Relaxed point defects in HfC4Al4 (P-3m1)

Each is one defect in a periodic cell, named by the atoms that it adds and removes. Nearby atoms may have rearranged, and its site needn't be the most stable one. Unless it was free, the lattice is the bulk crystal's, which may come from another functional.

One C vacancy (Al36C35Hf9, charge +2), loosely relaxed in r2SCAN:
80
Lattice="9.9947 0 0 4.9973 8.6556 0 0 0 10.9368" pbc="T T T"
Hf 8.345 8.648 0.012
Hf 11.646 8.648 0.004
C 1.646 0.964 1.349
C 4.989 0.958 1.336
C 8.333 0.96 1.345
C 3.32 3.838 1.323
C 6.662 3.84 1.323
C 4.991 6.733 1.327
C 8.319 6.727 1.342
C 11.656 6.725 1.341
C 9.99 3.824 1.351
Al 9.988 1.919 2.244
Al 3.322 1.93 2.28
Al 6.667 1.931 2.277
Al 4.995 4.811 2.279
Al 8.329 4.801 2.281
Al 11.661 4.801 2.278
Al 6.652 7.696 2.283
Al 9.994 7.69 2.292
Al 13.332 7.693 2.278
C 3.313 1.936 4.21
C 6.675 1.936 4.206
C 4.996 4.806 4.204
C 8.325 4.789 4.21
C 11.662 4.786 4.206
C 6.646 7.699 4.216
C 9.99 7.689 4.212
C 13.343 7.695 4.21
Al 8.332 6.733 4.548
Al 1.707 0.934 4.605
Al 4.997 0.948 4.555
Al 8.283 0.933 4.603
Al 3.343 3.855 4.556
Al 6.652 3.855 4.555
Al 9.993 3.901 4.599
Al 4.999 6.719 4.557
Al 11.65 6.736 4.552
Al 3.348 1.941 6.388
Al 6.642 1.941 6.39
Al 4.996 4.808 6.388
Al 8.302 4.817 6.385
Al 11.683 4.816 6.387
Al 6.657 7.668 6.383
Al 9.992 7.691 6.376
Al 13.332 7.668 6.389
C 1.665 0.964 6.68
C 4.997 0.96 6.71
C 8.33 0.964 6.682
Al 9.994 1.923 6.737
C 9.994 3.848 6.677
C 3.336 3.852 6.715
C 6.66 3.851 6.716
C 4.999 6.729 6.714
C 8.331 6.735 6.711
C 11.66 6.736 6.709
Al 1.705 0.936 8.647
Al 8.287 0.936 8.647
Al 4.994 0.952 8.64
Al 3.333 3.846 8.638
Al 6.652 3.848 8.639
Al 9.992 3.891 8.647
Al 4.998 6.721 8.636
Al 8.326 6.733 8.64
Al 11.656 6.735 8.639
C 9.996 1.925 9.497
C 3.333 1.918 9.575
C 6.668 1.915 9.578
C 4.997 4.81 9.587
C 8.338 4.811 9.578
C 11.651 4.815 9.576
C 6.666 7.7 9.575
C 9.995 7.693 9.591
C 13.325 7.697 9.575
Hf 1.671 2.893 10.917
Hf 4.995 2.89 10.932
Hf 8.314 2.89 10.913
Hf 3.333 5.771 10.929
Hf 6.661 5.771 10.931
Hf 9.992 5.788 10.934
Hf 4.997 8.643 10.911

One Hf vacancy (Al36C36Hf8, charge -4), loosely relaxed in r2SCAN:
80
Lattice="9.9947 0 0 4.9973 8.6556 0 0 0 10.9368" pbc="T T T"
Hf 6.76 0.008 0.002
Hf 3.384 5.849 0.004
Hf 4.993 2.882 0.051
C 9.991 3.835 1.336
C 8.317 6.732 1.337
C 11.662 6.733 1.331
C 1.749 1.01 1.422
C 4.994 0.972 1.365
C 8.238 1.013 1.413
C 3.341 3.838 1.362
C 6.647 3.839 1.366
C 4.996 6.629 1.41
Al 9.996 1.8 2.214
Al 6.558 7.757 2.214
Al 13.429 7.755 2.221
Al 3.335 1.926 2.303
Al 6.654 1.93 2.304
Al 4.999 4.799 2.304
Al 8.313 4.799 2.251
Al 11.678 4.797 2.251
Al 9.991 7.716 2.252
C 9.991 1.91 4.189
C 4.994 4.799 4.249
C 8.321 4.802 4.193
C 11.663 4.802 4.193
C 6.652 7.694 4.189
C 9.992 7.696 4.194
C 13.33 7.695 4.192
C 3.336 1.924 4.25
C 6.653 1.923 4.251
Al 1.665 0.96 4.538
Al 8.328 0.961 4.543
Al 9.994 3.834 4.512
Al 4.996 6.732 4.543
Al 8.318 6.737 4.515
Al 11.67 6.737 4.516
Al 4.997 0.966 4.569
Al 3.336 3.843 4.569
Al 6.657 3.843 4.569
Al 3.32 1.917 6.415
Al 6.674 1.917 6.416
Al 9.994 1.923 6.389
Al 4.997 4.822 6.418
Al 8.333 4.812 6.36
Al 11.654 4.811 6.361
Al 6.662 7.694 6.389
Al 9.993 7.688 6.363
Al 13.325 7.694 6.395
C 1.66 0.96 6.742
C 4.999 0.958 6.736
C 8.339 0.96 6.745
C 3.328 3.852 6.735
C 6.67 3.853 6.735
C 9.996 3.856 6.681
C 4.999 6.745 6.744
C 8.337 6.731 6.68
C 11.654 6.73 6.682
Al 9.99 3.857 8.627
Al 8.337 6.725 8.626
Al 11.652 6.727 8.629
Al 1.562 0.902 8.714
Al 5.001 0.937 8.677
Al 8.433 0.897 8.719
Al 3.314 3.858 8.677
Al 6.68 3.856 8.677
Al 4.994 6.852 8.721
C 9.994 2.027 9.524
C 6.753 7.643 9.519
C 13.238 7.643 9.512
C 3.334 1.924 9.596
C 6.674 1.924 9.59
C 5.002 4.816 9.589
C 8.342 4.817 9.567
C 11.651 4.813 9.57
C 9.995 7.684 9.57
Hf 3.231 0.002 10.928
Hf 1.618 2.8 10.925
Hf 8.367 2.806 10.934
Hf 6.615 5.848 10.934
Hf 9.997 5.773 10.878

One Al vacancy (Al35C36Hf9, charge -2, atomic moments summing to 0.5 μB), loosely relaxed in r2SCAN:
80
Lattice="9.9947 0 0 4.9973 8.6556 0 0 0 10.9368" pbc="T T T"
Hf 11.612 2.865 0.143
Hf 9.995 0.077 0.162
Hf 8.389 2.864 0.152
C 1.77 0.891 1.271
C 8.216 0.897 1.271
C 4.994 0.959 1.335
C 9.987 3.972 1.266
C 8.317 6.732 1.343
C 11.655 6.732 1.342
C 3.327 3.839 1.352
C 6.661 3.841 1.354
C 4.988 6.734 1.358
Al 3.324 1.891 2.272
Al 6.678 1.895 2.276
Al 4.998 4.814 2.282
Al 8.359 4.826 2.267
Al 11.625 4.822 2.269
Al 6.685 7.709 2.271
Al 9.987 7.685 2.27
Al 13.303 7.721 2.277
C 3.328 1.917 4.204
C 6.661 1.917 4.207
C 4.994 4.806 4.213
C 8.328 4.806 4.205
C 11.652 4.807 4.204
C 6.662 7.692 4.207
C 9.992 7.691 4.201
C 13.32 7.695 4.21
C 9.992 1.919 4.377
Al 1.649 0.969 4.491
Al 4.997 0.96 4.549
Al 8.34 0.968 4.526
Al 3.328 3.846 4.536
Al 6.665 3.845 4.542
Al 9.993 3.83 4.506
Al 4.995 6.736 4.542
Al 8.329 6.732 4.548
Al 11.658 6.733 4.55
Al 3.319 1.919 6.372
Al 6.666 1.921 6.382
Al 4.996 4.809 6.385
Al 8.335 4.806 6.374
Al 11.652 4.804 6.376
Al 6.661 7.706 6.371
Al 9.992 7.694 6.374
Al 13.326 7.698 6.381
Al 9.984 1.923 6.474
C 1.666 0.965 6.75
C 4.994 0.966 6.695
C 3.33 3.849 6.712
C 6.667 3.85 6.714
C 5 6.737 6.712
C 8.328 6.735 6.694
C 11.661 6.732 6.696
C 8.32 0.959 6.756
C 9.995 3.855 6.752
Al 4.993 0.968 8.626
Al 8.321 6.733 8.622
Al 11.668 6.731 8.625
Al 1.656 0.963 8.69
Al 8.326 0.956 8.692
Al 3.304 3.828 8.654
Al 6.686 3.825 8.655
Al 9.991 3.837 8.687
Al 4.998 6.768 8.653
C 9.995 7.689 9.524
C 3.342 1.928 9.575
C 6.649 1.926 9.567
C 9.992 1.923 9.633
C 5.001 4.814 9.593
C 8.324 4.823 9.571
C 11.667 4.82 9.58
C 6.674 7.682 9.568
C 13.327 7.677 9.568
Hf 3.336 0 10.902
Hf 6.648 0.002 10.924
Hf 5.003 2.873 10.922
Hf 6.677 5.776 10.905
Hf 10.002 5.783 10.886
Hf 13.325 5.787 10.912

One interstitial C atom (Al36C37Hf9, charge +2), loosely relaxed in r2SCAN:
82
Lattice="9.9947 0 0 4.9973 8.6556 0 0 0 10.9368" pbc="T T T"
Hf 4.965 2.856 0.004
Hf 9.982 5.78 0.013
Hf 13.308 5.783 0.006
Hf 8.361 8.606 0.007
Hf 11.628 8.641 0.023
C 8.284 0.975 1.296
C 6.646 3.856 1.308
C 9.974 3.89 1.315
C 4.956 6.701 1.304
C 8.336 6.708 1.308
C 4.968 0.97 1.369
C 3.299 3.833 1.363
C 11.636 6.741 1.37
C 1.533 0.865 1.732
Al 9.794 2.066 2.088
Al 6.667 7.434 2.087
Al 8.308 4.801 2.238
Al 6.667 1.932 2.259
Al 4.991 4.806 2.262
Al 11.66 4.81 2.286
Al 9.991 7.7 2.289
Al 13.301 7.678 2.287
Al 3.382 1.94 2.354
C 1.03 0.581 3.165
C 10.181 1.611 3.918
C 6.491 8.004 3.921
C 6.753 1.932 4.199
C 8.341 4.816 4.178
C 11.667 4.772 4.215
C 5.051 4.884 4.201
C 9.962 7.722 4.216
C 13.285 7.669 4.221
C 3.44 1.99 4.288
Al 10.024 3.809 4.526
Al 6.673 3.852 4.533
Al 11.617 6.708 4.549
Al 8.306 6.779 4.534
Al 8.368 0.906 4.587
Al 5.07 0.981 4.572
Al 3.384 3.905 4.57
Al 4.973 6.794 4.597
Al 1.884 1.081 4.892
Al 8.33 4.807 6.341
Al 6.708 1.941 6.385
Al 5.037 4.839 6.383
Al 11.667 4.795 6.37
Al 9.987 7.706 6.372
Al 13.277 7.662 6.388
Al 3.486 2.014 6.501
C 8.359 0.939 6.703
C 5.067 0.959 6.739
Al 10.009 1.89 6.731
C 9.996 3.806 6.654
C 3.365 3.911 6.736
C 6.68 3.856 6.682
C 8.301 6.748 6.653
C 11.623 6.709 6.715
C 4.995 6.768 6.699
C 1.75 1.009 6.804
Al 6.648 7.715 6.767
Al 8.264 0.905 8.644
Al 6.625 3.826 8.597
Al 9.976 3.876 8.629
Al 4.931 6.71 8.642
Al 8.354 6.705 8.63
Al 11.628 6.711 8.646
Al 5.018 0.931 8.664
Al 3.33 3.887 8.658
Al 1.707 0.981 8.755
C 6.645 1.896 9.545
C 9.984 1.896 9.531
C 4.981 4.788 9.543
C 8.314 4.783 9.515
C 6.656 7.671 9.476
C 3.32 1.907 9.617
C 11.641 4.772 9.562
C 9.972 7.665 9.563
C 13.303 7.655 9.56
Hf 8.262 2.884 10.817
Hf 6.627 5.718 10.815
Hf 11.653 2.974 10.903
Hf 14.912 8.625 10.905

One interstitial C atom (Al36C37Hf9, charge +4), relaxed in r2SCAN:
82
Lattice="9.9947 0 0 4.9973 8.6556 0 0 0 10.9368" pbc="T T T"
C 1.66 0.957 1.269
C 4.991 0.95 1.304
C 8.325 0.956 1.27
C 3.324 3.843 1.308
C 6.662 3.843 1.305
C 4.991 6.73 1.272
C 9.992 3.824 1.352
C 8.307 6.738 1.354
C 11.669 6.736 1.358
Al 9.994 1.891 2.143
Al 6.634 7.707 2.141
Al 13.35 7.706 2.139
Al 3.334 1.926 2.262
Al 6.661 1.925 2.26
Al 4.997 4.808 2.257
Al 8.318 4.802 2.266
Al 11.669 4.805 2.269
Al 9.995 7.7 2.272
C 14.981 8.641 4.031
C 9.992 1.513 4.101
C 6.313 7.893 4.096
C 13.662 7.885 4.104
C 3.366 1.941 4.189
C 6.619 1.942 4.188
C 4.995 4.755 4.188
C 8.303 4.793 4.202
C 11.677 4.797 4.205
C 9.994 7.71 4.207
Al 4.995 0.981 4.562
Al 3.349 3.833 4.56
Al 6.641 3.832 4.558
Al 9.993 3.88 4.581
Al 8.349 6.717 4.579
Al 11.652 6.726 4.578
Al 1.814 1.048 4.687
Al 8.175 1.053 4.69
Al 4.999 6.548 4.689
Al 8.308 4.798 6.373
Al 11.679 4.802 6.371
Al 9.996 7.711 6.37
Al 3.38 1.951 6.47
Al 6.609 1.951 6.472
Al 4.996 4.746 6.471
Al 9.994 1.907 6.602
Al 6.646 7.703 6.602
Al 13.345 7.704 6.602
C 1.689 0.978 6.709
C 4.997 0.954 6.727
C 8.305 0.98 6.711
C 9.995 3.839 6.656
C 3.326 3.851 6.725
C 6.67 3.851 6.726
C 5 6.703 6.71
C 8.317 6.741 6.656
C 11.68 6.744 6.657
Al 4.993 0.95 8.649
Al 3.321 3.845 8.646
Al 6.668 3.848 8.647
Al 9.995 3.863 8.624
Al 8.343 6.725 8.626
Al 11.647 6.726 8.625
Al 1.703 0.979 8.655
Al 8.291 0.98 8.653
Al 4.999 6.685 8.651
C 9.996 1.933 9.501
C 6.671 7.688 9.502
C 13.327 7.688 9.502
C 3.336 1.926 9.564
C 6.663 1.926 9.568
C 4.998 4.805 9.569
C 8.344 4.818 9.563
C 11.65 4.821 9.559
C 10.001 7.677 9.56
Hf 14.989 8.655 10.834
Hf 3.344 0.013 10.92
Hf 6.648 0.012 10.911
Hf 1.682 2.893 10.912
Hf 4.998 2.889 10.925
Hf 8.313 2.892 10.906
Hf 3.335 5.748 10.901
Hf 6.663 5.752 10.904
Hf 9.996 5.767 10.913

One interstitial C atom (Al36C37Hf9, charge -2), loosely relaxed in r2SCAN:
82
Lattice="9.9947 0 0 4.9973 8.6556 0 0 0 10.9368" pbc="T T T"
Hf 1.678 2.871 0.003
Hf 10.003 5.735 0.013
Hf 6.693 5.755 -0.001
Hf 8.317 8.647 0.015
Hf 14.964 8.65 0.031
Hf 8.328 2.803 0.054
C 7.959 0.732 1.154
C 3.369 3.842 1.345
C 4.962 0.943 1.354
C 1.778 0.988 1.388
C 6.687 3.806 1.372
C 10.091 3.892 1.39
C 4.991 6.732 1.37
C 8.319 6.707 1.366
C 11.645 6.674 1.36
C 8.977 1.263 1.788
Al 3.388 1.902 2.277
Al 6.519 1.909 2.275
Al 5.003 4.796 2.281
Al 8.371 4.771 2.299
Al 11.689 4.834 2.28
Al 13.267 7.553 2.275
Al 6.664 7.717 2.295
Al 9.99 7.669 2.282
Al 10.418 2.142 2.473
C 3.367 1.913 4.219
C 6.696 1.897 4.188
C 5.014 4.796 4.213
C 8.346 4.79 4.23
C 11.689 4.812 4.222
C 6.674 7.687 4.226
C 9.997 7.673 4.215
C 13.338 7.7 4.191
C 10.104 1.969 4.35
Al 8.413 0.987 4.49
Al 6.683 3.827 4.548
Al 5.01 6.726 4.545
Al 1.727 0.937 4.625
Al 5.025 0.938 4.568
Al 3.351 3.835 4.555
Al 10.023 3.881 4.621
Al 8.334 6.714 4.562
Al 11.673 6.735 4.569
Al 3.367 1.916 6.403
Al 6.701 1.898 6.381
Al 10.046 1.931 6.406
Al 5.02 4.798 6.381
Al 8.333 4.794 6.406
Al 11.692 4.809 6.405
Al 6.672 7.669 6.404
Al 9.996 7.671 6.399
Al 13.345 7.703 6.379
C 5.027 0.944 6.696
C 8.374 0.965 6.708
C 3.357 3.839 6.719
C 6.678 3.826 6.709
C 5.008 6.719 6.708
C 8.333 6.712 6.72
C 11.68 6.733 6.7
C 1.713 0.938 6.752
C 10.019 3.864 6.755
Al 4.984 0.94 8.624
Al 8.32 0.932 8.647
Al 3.334 3.822 8.643
Al 6.675 3.803 8.65
Al 4.994 6.722 8.646
Al 11.654 6.7 8.628
Al 1.67 0.92 8.672
Al 9.976 3.831 8.678
Al 8.329 6.706 8.658
C 6.618 1.902 9.503
C 9.947 7.641 9.504
C 13.312 7.632 9.507
C 3.33 1.902 9.559
C 9.981 1.889 9.593
C 5.002 4.791 9.572
C 8.31 4.775 9.583
C 11.657 4.781 9.571
C 6.651 7.661 9.58
Hf 11.574 8.588 10.834
Hf 5.014 2.861 10.897
Hf 3.338 5.771 10.893

One interstitial C atom (Al36C37Hf9, charge -1, atomic moments summing to 0.6 μB), loosely relaxed in r2SCAN:
82
Lattice="9.9947 0 0 4.9973 8.6556 0 0 0 10.9368" pbc="T T T"
Hf 8.329 2.856 0.02
Hf 10.011 5.738 0.012
Hf 6.68 5.768 0.009
Hf 8.317 8.654 0.02
Hf 14.972 8.65 0.028
C 7.96 0.723 1.195
C 3.363 3.844 1.34
C 4.961 0.947 1.353
C 1.774 0.989 1.381
C 6.684 3.805 1.357
C 10.087 3.898 1.373
C 4.989 6.734 1.358
C 8.317 6.71 1.36
C 11.643 6.684 1.353
C 8.984 1.297 1.763
Al 3.387 1.896 2.282
Al 6.51 1.914 2.285
Al 5.009 4.792 2.284
Al 8.37 4.777 2.302
Al 11.69 4.84 2.28
Al 13.266 7.521 2.29
Al 6.668 7.719 2.302
Al 9.988 7.671 2.287
Al 10.437 2.164 2.467
C 3.362 1.912 4.219
C 6.692 1.898 4.194
C 5.013 4.794 4.212
C 8.343 4.79 4.23
C 11.684 4.804 4.218
C 6.674 7.682 4.229
C 9.997 7.672 4.217
C 13.338 7.692 4.196
C 10.087 1.954 4.332
Al 8.396 0.974 4.508
Al 6.681 3.827 4.549
Al 1.723 0.932 4.62
Al 5.022 0.937 4.569
Al 3.35 3.834 4.556
Al 10.016 3.876 4.619
Al 5.011 6.722 4.554
Al 8.335 6.713 4.56
Al 11.669 6.73 4.569
Al 3.363 1.916 6.399
Al 6.697 1.898 6.382
Al 10.035 1.923 6.407
Al 5.017 4.795 6.382
Al 8.33 4.795 6.403
Al 11.689 4.803 6.398
Al 6.673 7.668 6.404
Al 9.997 7.671 6.393
Al 13.343 7.695 6.382
C 1.706 0.939 6.746
C 5.024 0.943 6.7
C 8.367 0.958 6.71
C 3.355 3.837 6.715
C 6.677 3.824 6.713
C 10.015 3.857 6.745
C 5.009 6.717 6.708
C 8.336 6.712 6.727
C 11.678 6.727 6.696
Al 4.984 0.944 8.623
Al 8.327 0.927 8.642
Al 3.337 3.824 8.635
Al 6.669 3.814 8.646
Al 4.997 6.721 8.642
Al 11.664 6.693 8.619
Al 1.671 0.919 8.667
Al 9.985 3.829 8.665
Al 8.33 6.711 8.66
C 6.646 1.897 9.533
C 9.964 7.64 9.524
C 13.318 7.636 9.514
C 3.337 1.901 9.564
C 9.986 1.887 9.6
C 5.003 4.785 9.571
C 8.319 4.772 9.601
C 11.662 4.781 9.566
C 6.656 7.662 9.591
Hf 11.569 8.586 10.834
Hf 1.693 2.878 10.927
Hf 5.001 2.865 10.907
Hf 3.344 5.764 10.886

One interstitial Hf atom (Al36C36Hf10, charge +4), loosely relaxed in r2SCAN:
82
Lattice="9.9947 0 0 4.9973 8.6556 0 0 0 10.9368" pbc="T T T"
Hf 9.96 5.749 0.002
C 1.495 0.875 1.215
C 8.304 0.925 1.284
C 4.965 0.977 1.334
C 3.327 3.799 1.336
C 6.631 3.826 1.306
C 9.958 3.819 1.271
C 4.958 6.731 1.276
C 8.29 6.713 1.273
C 11.633 6.711 1.272
Hf 3.114 1.775 2.208
Al 6.78 1.82 2.157
Al 9.936 1.893 2.227
Al 4.971 4.962 2.157
Al 6.611 7.661 2.223
Al 9.958 7.681 2.249
Al 13.295 7.681 2.248
Al 8.305 4.796 2.255
Al 11.633 4.776 2.253
Al 5.027 2.905 3.532
C 6.595 1.971 4.132
C 5.005 4.729 4.132
C 9.992 1.924 4.162
C 8.367 4.83 4.179
C 11.611 4.82 4.178
C 9.981 7.645 4.176
C 6.664 7.694 4.158
C 13.302 7.679 4.176
C 3.435 1.989 4.284
Al 8.321 0.959 4.529
Al 9.988 3.844 4.527
Al 4.991 6.733 4.527
Al 8.323 6.73 4.525
Al 11.638 6.719 4.526
Al 1.633 0.948 4.602
Al 5.038 0.789 4.697
Al 6.812 3.934 4.685
Al 3.202 3.97 4.697
Al 13.305 7.685 6.335
Al 3.35 1.939 6.429
Al 9.977 1.926 6.355
Al 8.371 4.833 6.413
Al 11.599 4.829 6.432
Al 9.98 7.634 6.434
Al 6.657 7.682 6.357
Al 6.659 1.926 6.471
Al 4.996 4.808 6.474
C 1.668 0.966 6.646
C 5.009 0.931 6.701
C 8.317 0.959 6.652
C 9.983 3.832 6.693
C 3.309 3.879 6.704
C 6.678 3.859 6.694
C 4.988 6.73 6.653
C 8.31 6.733 6.692
C 11.655 6.732 6.701
Al 4.981 0.948 8.614
Al 8.299 0.948 8.581
Al 1.643 0.95 8.561
Al 3.307 3.838 8.618
Al 6.652 3.839 8.621
Al 9.936 3.84 8.598
Al 4.967 6.711 8.584
Al 8.294 6.676 8.596
Al 11.625 6.711 8.612
C 3.306 1.905 9.504
C 6.64 1.905 9.527
C 9.966 1.906 9.518
C 4.969 4.795 9.528
C 8.295 4.789 9.541
C 6.633 7.679 9.52
C 13.285 7.674 9.544
C 11.637 4.783 9.55
C 9.959 7.688 9.55
Hf 8.278 8.568 10.746
Hf 11.552 2.874 10.763
Hf 14.93 8.616 10.83
Hf 4.977 2.875 10.865
Hf 8.295 2.886 10.883
Hf 6.648 5.746 10.88
Hf 13.273 5.767 10.868
Hf 11.641 8.612 10.857

One interstitial Al atom (Al37C36Hf9, charge +3), loosely relaxed in r2SCAN:
82
Lattice="9.9947 0 0 4.9973 8.6556 0 0 0 10.9368" pbc="T T T"
Hf 0.003 0.005 0.046
Hf 5.008 2.891 0.02
C 1.666 0.959 1.348
C 5.006 0.957 1.315
C 3.336 3.853 1.317
C 6.673 3.851 1.318
C 10.006 3.893 1.307
C 8.37 6.718 1.309
C 11.628 6.717 1.317
C 8.345 0.957 1.355
C 4.999 6.753 1.367
Al 10.007 2.133 2.189
Al 6.844 7.592 2.188
Al 13.162 7.597 2.185
Al 3.343 1.93 2.287
Al 6.677 1.93 2.29
Al 5.008 4.822 2.289
Al 8.338 4.816 2.272
Al 11.674 4.82 2.275
Al 10.005 7.698 2.278
Al 0.009 -0.001 3.426
C 10.004 1.827 4.139
C 6.589 7.746 4.141
C 13.42 7.747 4.141
C 3.372 1.944 4.212
C 6.636 1.946 4.215
C 5.006 4.769 4.216
C 8.329 4.806 4.201
C 11.676 4.808 4.206
C 10.004 7.704 4.207
Al 5.005 0.974 4.559
Al 3.347 3.846 4.557
Al 6.668 3.848 4.556
Al 10.005 3.845 4.555
Al 8.331 6.743 4.558
Al 11.682 6.744 4.558
Al 1.8 1.038 4.695
Al 8.214 1.045 4.696
Al 5.012 6.588 4.696
Al 3.384 1.954 6.449
Al 6.628 1.955 6.448
Al 5.007 4.761 6.447
Al 8.335 4.814 6.365
Al 11.674 4.816 6.364
Al 10.007 7.703 6.363
Al 10.005 1.928 6.493
Al 6.672 7.702 6.493
Al 13.343 7.704 6.484
C 1.692 0.979 6.718
C 5.009 0.96 6.726
C 8.326 0.982 6.718
C 3.334 3.86 6.727
C 6.685 3.861 6.727
C 10.007 3.851 6.681
C 5.012 6.721 6.718
C 8.336 6.745 6.68
C 11.683 6.746 6.68
Al 5.007 0.961 8.64
Al 3.335 3.851 8.639
Al 6.676 3.85 8.639
Al 10.007 3.853 8.616
Al 8.347 6.742 8.614
Al 11.672 6.74 8.615
Al 1.675 0.966 8.656
Al 8.34 0.964 8.654
Al 5.009 6.743 8.652
C 3.341 1.931 9.575
C 6.682 1.929 9.581
C 10.007 1.936 9.557
C 5.01 4.826 9.584
C 8.344 4.821 9.567
C 11.674 4.823 9.568
C 6.682 7.699 9.555
C 10.015 7.701 9.565
C 13.343 7.699 9.553
Hf 3.358 0.018 10.896
Hf 6.651 0.013 10.89
Hf 1.699 2.901 10.893
Hf 8.321 2.902 10.884
Hf 3.344 5.755 10.877
Hf 6.682 5.752 10.872
Hf 10.008 5.773 10.892

C in place of one Al atom (Al35C37Hf9, charge +1), loosely relaxed in r2SCAN:
81
Lattice="9.9947 0 0 4.9973 8.6556 0 0 0 10.9368" pbc="T T T"
Hf 8.335 8.647 0
Hf 11.655 8.649 0.004
Hf 14.982 8.65 0.005
C 1.667 0.954 1.286
C 11.656 6.73 1.336
C 4.99 0.956 1.365
C 8.329 0.959 1.366
C 3.327 3.838 1.365
C 6.659 3.842 1.357
C 9.992 3.839 1.365
C 4.997 6.729 1.364
C 8.321 6.729 1.365
Al 3.302 1.905 2.244
Al 10.034 1.906 2.245
Al 6.664 7.732 2.249
Al 6.663 1.92 2.295
Al 4.989 4.809 2.292
Al 8.335 4.807 2.292
Al 11.66 4.813 2.296
Al 9.997 7.687 2.299
Al 13.325 7.688 2.298
C 1.667 0.96 4.235
C 3 1.726 4.202
C 10.324 1.719 4.211
C 6.66 1.908 4.222
C 4.986 4.806 4.221
C 8.334 4.806 4.219
C 11.655 4.817 4.216
C 10.002 7.68 4.219
C 13.315 7.683 4.218
C 6.656 8.076 4.204
Al 4.933 0.924 4.569
Al 8.396 0.925 4.572
Al 3.27 3.808 4.568
Al 6.662 3.844 4.556
Al 10.052 3.806 4.569
Al 11.661 6.73 4.561
Al 5.002 6.803 4.571
Al 8.323 6.798 4.57
Al 3.238 1.869 6.444
Al 6.663 1.918 6.358
Al 10.086 1.869 6.445
Al 4.995 4.808 6.356
Al 8.33 4.808 6.36
Al 11.66 4.813 6.385
Al 9.998 7.689 6.385
Al 13.323 7.69 6.388
Al 6.662 7.799 6.444
C 4.974 0.975 6.69
C 8.355 0.974 6.693
C 3.331 3.823 6.689
C 6.665 3.847 6.706
C 9.998 3.825 6.692
C 5.021 6.747 6.692
C 8.31 6.746 6.692
C 11.663 6.734 6.726
C 1.667 0.963 6.936
Al 4.991 0.964 8.63
Al 8.335 0.965 8.632
Al 3.335 3.834 8.626
Al 6.664 3.846 8.625
Al 9.991 3.835 8.628
Al 5.011 6.731 8.631
Al 8.319 6.732 8.631
Al 11.661 6.73 8.646
Al 1.664 0.955 8.779
C 3.352 1.937 9.629
C 6.666 1.923 9.584
C 9.98 1.939 9.629
C 4.998 4.81 9.582
C 8.339 4.812 9.585
C 11.666 4.804 9.584
C 6.669 7.67 9.628
C 9.998 7.696 9.58
C 13.336 7.694 9.585
Hf 5.01 2.884 10.926
Hf 8.317 2.887 10.924
Hf 11.662 2.891 10.929
Hf 6.666 5.749 10.931
Hf 3.329 5.765 10.928
Hf 9.999 5.768 10.931

Hf in place of one C atom (Al36C35Hf10, charge +4), loosely relaxed in r2SCAN:
81
Lattice="9.9947 0 0 4.9973 8.6556 0 0 0 10.9368" pbc="T T T"
Hf 3.36 0.019 0.011
Hf 6.691 5.791 0.051
C 1.692 1.012 1.278
C 3.362 3.905 1.295
C 10.039 3.89 1.301
C 8.367 6.756 1.335
C 11.72 6.756 1.32
C 8.417 1.02 1.435
C 6.715 3.884 1.371
C 5.028 6.784 1.375
C 5.023 1.008 1.498
Al 10.128 2.016 2.128
Al 6.773 1.989 2.202
Al 3.203 2.063 2.174
Al 11.703 4.775 2.197
Al 10.051 7.608 2.166
Al 13.367 7.713 2.236
Al 5.039 4.837 2.278
Al 8.382 4.823 2.276
Al 6.71 7.725 2.282
Al 4.871 1.015 3.729
C 3.298 1.98 4.126
C 11.704 4.71 4.142
C 10.099 7.749 4.095
C 6.643 1.828 4.217
C 5.038 4.832 4.206
C 8.377 4.793 4.228
C 6.687 7.742 4.226
C 13.262 7.743 4.234
Al 11.653 6.565 4.34
Hf 8.625 1.146 4.471
Al 3.398 3.867 4.538
Al 1.733 0.993 4.595
Al 6.681 3.859 4.569
Al 10.054 3.877 4.591
Al 5.041 6.74 4.558
Al 8.447 6.804 4.624
Al 6.312 0.011 5.403
Al 3.503 1.898 6.282
Al 5.027 4.834 6.377
Al 8.363 4.828 6.369
Al 11.742 4.837 6.373
Al 6.691 7.707 6.373
Al 13.432 7.649 6.473
Al 6.687 2.081 6.616
C 1.767 0.987 6.664
C 8.363 0.988 6.663
C 3.397 3.837 6.669
C 6.7 3.932 6.732
C 10.052 3.878 6.663
C 5.06 6.737 6.717
C 11.668 6.841 6.66
C 5.145 0.911 6.792
C 8.32 6.727 6.75
Al 10.105 1.96 6.913
Al 9.919 7.642 7.106
Al 1.818 0.921 8.631
Al 3.401 3.854 8.601
Al 10.028 3.97 8.62
Al 8.323 0.934 8.682
Al 5.057 1.041 8.741
Al 6.693 3.929 8.673
Al 5.059 6.733 8.66
Al 8.213 6.671 8.698
Al 11.795 6.725 8.67
C 10.046 1.938 9.341
C 10.036 7.68 9.432
C 11.715 4.826 9.497
C 13.382 7.704 9.539
C 3.395 1.926 9.565
C 6.726 1.935 9.577
C 5.047 4.813 9.573
C 8.368 4.811 9.563
C 6.692 7.692 9.575
Hf 1.712 2.921 10.785
Hf 0.066 0 10.905
Hf 6.716 0.009 10.934
Hf 5.037 2.943 10.928
Hf 8.377 2.93 10.869
Hf 3.403 5.783 10.922
Hf 10.033 5.779 10.891
